Relaxed surfaces of AuPd5Ni25BGe30AsRh (Pm)

Miller indices refer to the conventional cell with roughly a = 10.8 Å, b = 6.9 Å, c = 11.9 Å, beta = 89.8°. A slab's termination, or an adsorbate's site, needn't be the most stable one. Unless it was free, the lattice is the bulk crystal's, which may come from another functional.

A (001) slab (1 As, 1 Au, 1 B, 30 Ge, 25 Ni, 5 Pd and 1 Rh atoms), relaxed in r2SCAN with the first 26 atoms held:
64
Lattice="6.9389 0 0 0 10.7973 0 0 0 25.3148" pbc="T T F"
Ni 1.736 5.348 10.753
Ni 5.203 5.348 10.753
Ni 1.76 10.767 10.8
Ni 5.179 10.767 10.8
Ni 1.743 8.055 11.43
Ni 5.196 8.055 11.43
Ni 1.78 2.682 11.462
Ni 5.159 2.682 11.462
Ge 0 4.292 12.027
Ge 3.469 4.317 12.064
Ge 0 9.709 12.05
Ge 3.469 9.71 12.084
Ge 1.766 6.371 13.022
Ge 5.173 6.371 13.022
Ge 1.743 0.984 13.071
Ge 5.196 0.984 13.071
Ni 0 2.6 13.67
Ni 3.469 2.62 13.686
Ni 0 8.025 13.65
Ni 3.469 8.003 13.674
Rh 0 5.297 14.344
Ni 3.469 5.285 14.324
Ni 0 10.739 14.33
Ni 3.469 10.735 14.358
Ge 1.736 9.093 14.897
Ge 5.203 9.093 14.897
Ge 1.866 1.184 7.094
Ge 5.073 1.184 7.094
Ge 1.774 6.16 7.347
Ge 5.165 6.16 7.347
Pd 0 7.908 7.915
Ni 0 2.541 7.999
Ni 3.469 7.735 7.993
Ni 3.469 2.608 8.082
Au 0 10.704 8.309
Ni 3.469 0.052 8.501
Ni 0 5.29 8.606
Ni 3.469 5.236 8.657
Ge 1.7 3.676 9.095
Ge 5.239 3.676 9.095
Ge 1.9 9.086 9.108
Ge 5.039 9.086 9.108
Ge 3.469 1.58 10.205
Ge 0 6.958 10.24
Ge 3.469 6.956 10.209
Ge 0 1.628 10.253
Ge 1.776 3.671 14.97
Ge 5.163 3.671 14.97
Ge 0 1.809 15.998
Ge 0 7.003 16.046
Ge 3.469 1.418 16.129
Ge 3.469 6.441 16.391
Ni 1.424 5.217 16.744
Ni 5.515 5.217 16.744
Pd 1.386 10.74 16.839
Pd 5.553 10.74 16.839
Ni 1.878 2.74 17.144
Ni 5.061 2.74 17.144
B 0 9.184 17.245
Pd 1.883 8.123 17.284
Pd 5.056 8.123 17.284
Ge 3.469 4.337 17.885
Ge 3.469 9.984 17.904
As 0 3.866 18.041

A (001) slab (1 As, 1 Au, 1 B, 30 Ge, 25 Ni, 5 Pd and 1 Rh atoms), relaxed in r2SCAN with the first 24 atoms held:
64
Lattice="6.9389 0 0 0 10.7973 0 0 0 25.2488" pbc="T T F"
Pd 0 8.099 10.795
Ni 0 2.657 10.895
Ni 3.469 2.673 10.923
Ni 3.469 7.946 10.921
Ni 0 5.283 11.57
Ni 3.469 5.25 11.6
Au 0 10.769 11.572
Ni 3.469 10.765 11.616
Ge 1.726 3.648 12.236
Ge 5.213 3.648 12.236
Ge 1.851 9.033 12.279
Ge 5.088 9.033 12.279
Ge 3.469 1.622 13.232
Ge 3.469 6.95 13.212
Ge 0 6.963 13.234
Ge 0 1.691 13.376
Ni 1.736 5.348 13.825
Ni 5.203 5.348 13.825
Ni 1.76 10.767 13.873
Ni 5.179 10.767 13.873
Ni 1.78 2.682 14.534
Ni 5.159 2.682 14.534
Ni 1.743 8.055 14.502
Ni 5.196 8.055 14.502
Ge 0 1.757 7.098
Ge 0 7.068 7.241
Ge 3.469 1.107 7.304
Ge 3.469 6.293 7.302
Pd 1.366 10.681 8.109
Pd 5.573 10.681 8.109
Ni 1.435 5.357 8.214
Ni 5.504 5.357 8.214
B 0 9.018 8.353
Ni 2.084 2.596 8.504
Ni 4.855 2.596 8.504
Pd 1.96 7.976 8.553
Pd 4.979 7.976 8.553
As 0 3.69 8.84
Ge 3.469 4.379 9.206
Ge 3.469 9.805 9.314
Ge 1.834 1.095 10.248
Ge 5.105 1.095 10.248
Ge 1.755 6.298 10.356
Ge 5.184 6.298 10.356
Ge 0 4.301 15.107
Ge 3.469 4.32 15.087
Ge 0 9.68 15.056
Ge 3.469 9.686 15.102
Ge 1.745 0.994 16.222
Ge 5.193 0.994 16.222
Ge 1.761 6.436 16.204
Ge 5.178 6.436 16.204
Ni 0 2.577 16.703
Ni 3.469 2.615 16.683
Ni 0 8.044 16.682
Ni 3.469 8.04 16.705
Ni 0 10.603 17.225
Ni 3.469 5.197 17.263
Ni 3.469 10.592 17.269
Rh 0 5.235 17.406
Ge 1.762 3.623 17.87
Ge 5.177 3.623 17.87
Ge 1.719 9.073 17.911
Ge 5.22 9.073 17.911
